Relaxed surfaces of MgSi2P2Cl2 (R3m)

Miller indices refer to the conventional cell with roughly a = 3.5 Å, c = 41.1 Å. A slab's termination, or an adsorbate's site, needn't be the most stable one. Unless it was free, the lattice is the bulk crystal's, which may come from another functional.

A (0001) slab (2 Cl, 1 Mg, 2 P and 2 Si atoms), relaxed in r2SCAN+rVV10 with the first 3 atoms held:
7
Lattice="3.541 0 0 -1.7705 3.0666 0 0 0 24.7784" pbc="T T F"
Cl 0 2.044 9.955
P 1.771 1.022 13.273
Si 0 2.044 14.264
Cl 0 0 7.158
Mg 1.771 1.022 8.557
Si 0 2.044 16.627
P 1.771 1.022 17.614

A (11-20) slab (14 Cl, 7 Mg, 14 P and 14 Si atoms), relaxed in r2SCAN+rVV10:
49
Lattice="6.1332 0 0 2.0444 13.7742 0 0 0 24.9431" pbc="T T F"
Cl 4.154 1.21 6.858
Cl 3.836 12.506 6.868
P 6.182 4.567 7.135
P 6.176 9.231 7.137
Mg 8.1 13.772 7.326
Si 4.546 5.737 7.797
Si 4.543 8.058 7.799
Mg 5.035 13.746 8.678
Si 0.953 5.701 8.834
Si 7.084 8.095 8.835
Cl 1.002 1.437 8.904
Cl 7.05 12.327 8.922
P 2.998 4.664 8.954
P 2.996 9.129 8.959
Cl 4.023 1.354 10.618
Cl 4.021 12.415 10.63
Mg 6.068 0.005 10.699
P 6.15 4.755 10.693
Si 4.088 5.702 10.702
Si 4.087 8.084 10.703
P 6.147 9.034 10.696
Mg 3.005 0.006 12.472
Cl 0.959 1.401 12.472
P 3.064 4.703 12.472
Si 1.029 5.713 12.472
Si 7.159 8.074 12.472
P 3.062 9.081 12.472
Cl 7.092 12.38 12.472
Mg 6.068 0.005 14.244
P 6.15 4.755 14.25
Si 4.088 5.702 14.241
Si 4.087 8.084 14.24
P 6.147 9.034 14.247
Cl 4.023 1.354 14.325
Cl 4.021 12.415 14.313
Cl 1.002 1.437 16.039
P 2.998 4.664 15.989
P 2.996 9.129 15.984
Cl 7.05 12.327 16.021
Si 0.953 5.701 16.109
Si 7.084 8.095 16.108
Mg 5.035 13.746 16.265
Si 4.546 5.737 17.146
Si 4.543 8.058 17.144
Mg 8.1 13.772 17.617
P 6.182 4.567 17.808
P 6.176 9.231 17.806
Cl 4.154 1.21 18.085
Cl 3.836 12.506 18.075

A (1 0 -1 19) slab (12 Cl, 6 Mg, 12 P and 12 Si atoms), relaxed in r2SCAN+rVV10 with the first 19 atoms held:
42
Lattice="3.541 0 0 -1.7705 23.8105 0 0 0 26.9902" pbc="T T F"
Si 1.771 8.837 10.925
Mg 1.771 18.807 11.003
Cl 1.771 21.283 11.046
Si 0 4.968 11.079
P 1.771 5.229 12.478
P 1.771 12.745 12.482
Si 0 11.338 12.699
Cl 0 18.833 12.734
Mg 0 21.309 12.777
Cl 0 23.784 12.82
Si 1.771 7.47 12.853
P 0 7.73 14.252
P 0 15.247 14.256
Si 1.771 13.84 14.473
Cl 1.771 21.334 14.508
Mg 0 0 14.551
Cl 0 2.475 14.594
Si 0 9.971 14.627
P 1.771 10.232 16.026
P 0 5.302 7.084
Cl 1.771 15.643 7.709
Si 1.771 4.288 8.021
P 1.771 7.785 8.93
Si 0 6.369 9.14
Mg 0 16.269 9.151
Cl 0 18.741 9.245
Si 1.771 2.561 9.401
P 0 10.247 10.709
P 0 2.723 10.788
Cl 1.771 16.302 10.956
Cl 1.771 0.081 16.291
Mg 1.771 2.596 16.331
Cl 1.771 5.087 16.324
Si 0 16.094 16.321
Si 1.771 12.447 16.448
P 1.771 17.276 17.116
P 0 12.524 17.897
Cl 0 2.684 18.084
Mg 0 5.156 18.134
Si 0 14.752 18.143
P 1.771 15.885 19.014
Cl 1.771 5.824 19.554

A (0 1 -1 11) slab (10 Cl, 5 Mg, 10 P and 10 Si atoms), relaxed in r2SCAN+rVV10 with the first 13 atoms held:
35
Lattice="3.541 0 0 1.7705 17.781 0 0 0 26.7355" pbc="T T F"
Cl 1.771 2.477 11.378
Mg 3.541 4.206 11.47
Cl 1.771 5.934 11.562
Si 3.541 11.212 11.911
P 1.771 9.798 12.077
P 3.541 15.103 12.449
Si 3.541 13.043 13.406
Cl 3.541 0.537 13.754
Mg 1.771 2.266 13.846
Cl 3.541 3.995 13.937
Si 1.771 9.273 14.287
P 3.541 7.859 14.452
P 1.771 13.164 14.824
P 1.771 13.627 7.278
Si 3.541 14.855 7.912
Cl 3.541 7.827 8.688
Si 3.541 16.898 8.765
Cl 3.541 4.51 8.958
Mg 1.771 6.32 9.151
Si 1.771 13.147 9.55
P 3.541 11.723 9.71
P 1.771 17.108 10.15
Si 1.771 15.029 11.034
Si 1.771 11.14 15.817
Cl 3.541 16.289 16.137
Mg 3.541 0.255 16.259
Cl 1.771 1.99 16.336
Si 3.541 7.597 16.669
P 3.541 11.46 17.231
P 1.771 6.673 17.752
Si 3.541 9.381 18.064
Mg 3.541 15.924 18.562
Cl 1.771 17.729 18.746
Cl 1.771 14.427 19.059
P 1.771 8.521 19.206
